Relaxed surfaces of Sc2BiTe (P-6m2)

Miller indices refer to the conventional cell with roughly a = 4.2 Å, c = 6.9 Å. A slab's termination, or an adsorbate's site, needn't be the most stable one. Unless it was free, the lattice is the bulk crystal's, which may come from another functional.

A (10-10) slab (4 Bi, 8 Sc and 4 Te atoms), relaxed in r2SCAN+rVV10 with the first 6 atoms held:
16
Lattice="4.2171 0 0 0 6.855 0 0 0 28.2911" pbc="T T F"
Sc 0 1.703 12.319
Sc 0 5.152 12.319
Bi 2.109 0 13.537
Te 0 3.427 14.754
Sc 2.109 1.703 15.972
Sc 2.109 5.152 15.972
Te 0 3.427 7.471
Sc 2.109 1.831 8.796
Sc 2.109 5.024 8.796
Bi 0 0 9.805
Te 2.109 3.427 11.185
Bi 0 0 17.137
Te 2.109 3.427 18.485
Sc 0 1.575 19.597
Sc 0 5.28 19.597
Bi 2.109 0 20.948

A (10-12) slab (6 Bi, 12 Sc and 6 Te atoms), relaxed in r2SCAN+rVV10 with the first 8 atoms held:
24
Lattice="4.2171 0 0 0 10.0171 0 0 0 28.2293" pbc="T T F"
Bi 2.109 3.803 12.448
Sc 2.109 0.863 12.873
Sc 0 5.856 12.857
Te 2.109 7.924 13.282
Bi 0 1.14 14.948
Sc 2.109 3.193 15.356
Sc 0 8.217 15.372
Te 0 5.261 15.781
Bi 2.109 9.013 7.314
Sc 0 0.941 7.98
Te 2.109 3.208 8.129
Sc 2.109 6.193 8.084
Bi 0 6.493 9.991
Sc 0 3.518 10.322
Sc 2.109 8.589 10.335
Te 0 0.59 10.819
Bi 2.109 8.464 17.416
Sc 0 0.501 17.87
Sc 2.109 5.532 17.986
Te 2.109 2.572 18.225
Sc 0 2.935 20.087
Bi 0 5.851 20.231
Sc 2.109 8.064 20.251
Te 0 0.068 20.818

A (10-11) slab (10 Bi, 20 Sc and 10 Te atoms), relaxed in r2SCAN+rVV10 with the first 22 atoms held:
40
Lattice="8.0483 0 0 -2.2097 8.1396 0 0 0 31.0161" pbc="T T F"
Te -0.395 2.078 12.011
Te -1.5 6.147 12.011
Sc 5.079 3.564 12.274
Sc 3.974 7.633 12.274
Bi 3.629 0.985 12.548
Bi 2.524 5.055 12.548
Sc 1.074 0.292 13.896
Sc -0.031 4.361 13.896
Te 5.443 3.663 15.234
Te 4.339 7.732 15.234
Sc 3.974 1.079 15.497
Sc 2.869 5.149 15.497
Bi 1.419 2.57 15.771
Bi 0.314 6.64 15.771
Sc 6.913 1.877 17.12
Sc 5.808 5.946 17.12
Te 4.339 1.178 18.457
Te 3.234 5.248 18.457
Sc 1.765 2.664 18.721
Sc 0.66 6.734 18.721
Bi 0.314 0.085 18.995
Bi -0.79 4.155 18.995
Sc 4.227 1.134 8.028
Te 1.65 0.457 8.747
Te 0.648 4.538 8.739
Sc 7.226 2.059 9.225
Bi 4.648 3.601 9.207
Sc 6.249 5.97 9.231
Bi 3.711 7.426 9.201
Sc 2.133 2.791 10.639
Sc 1.09 6.826 10.631
Sc 4.74 3.421 20.43
Sc 3.57 7.57 20.425
Te 2.157 2.695 21.7
Te 0.954 6.879 21.705
Sc 0.576 0.253 21.843
Sc -0.413 4.171 21.835
Bi 6.153 1.672 22.387
Bi 5.169 5.769 22.386
Sc 2.569 5.076 23.048

A (20-21) slab (14 Bi, 28 Sc and 14 Te atoms), relaxed in r2SCAN+rVV10 with the first 18 atoms held:
56
Lattice="8.4342 0 0 2.1086 14.1881 0 0 0 27.2517" pbc="T T F"
Sc 2.109 7.329 11.856
Sc 6.326 7.329 11.856
Bi 4.217 5.371 12.594
Bi 8.434 5.371 12.594
Sc 2.109 10.663 12.744
Sc 6.326 10.663 12.744
Te 2.109 1.745 12.888
Te 6.326 1.745 12.888
Sc 2.109 13.953 13.62
Sc 6.326 13.953 13.62
Bi 4.217 11.995 14.358
Bi 8.434 11.995 14.358
Sc 4.217 3.099 14.508
Sc 8.434 3.099 14.508
Te 2.109 8.369 14.652
Te 6.326 8.369 14.652
Sc 4.217 6.389 15.385
Sc 8.434 6.389 15.385
Te 2.1 10.243 7.613
Te 6.335 10.255 7.622
Sc 8.435 4.993 8.073
Sc 8.433 8.333 8.525
Sc 4.221 8.417 8.509
Bi 2.255 6.328 8.959
Bi 6.18 6.326 8.961
Te 8.434 2.528 9.336
Te 4.216 2.614 9.315
Sc 8.448 11.422 9.306
Sc 4.203 11.467 9.291
Sc 2.194 0.737 10.241
Sc 6.239 0.748 10.247
Bi 2.102 12.969 10.746
Bi 6.331 12.897 10.776
Sc 2.136 4.015 10.95
Sc 6.298 4.018 10.953
Te 4.216 9.308 11.216
Te 8.435 9.287 11.223
Bi 6.326 4.434 16.047
Bi 2.109 4.438 16.081
Sc 8.486 9.743 16.346
Sc 4.164 9.747 16.353
Te 4.218 0.783 16.488
Te 8.434 0.833 16.463
Sc 4.132 12.963 17.06
Sc 8.521 12.958 17.053
Sc 2.117 2.264 18.045
Sc 6.318 2.297 18.033
Bi 6.327 11.199 18.021
Bi 2.108 11.086 18.054
Te 4.156 7.374 18.218
Te 8.495 7.375 18.215
Sc 6.328 5.358 18.807
Sc 2.105 5.305 18.872
Sc 6.326 8.731 19.269
Bi 4.22 3.465 19.759
Bi 8.43 3.454 19.753
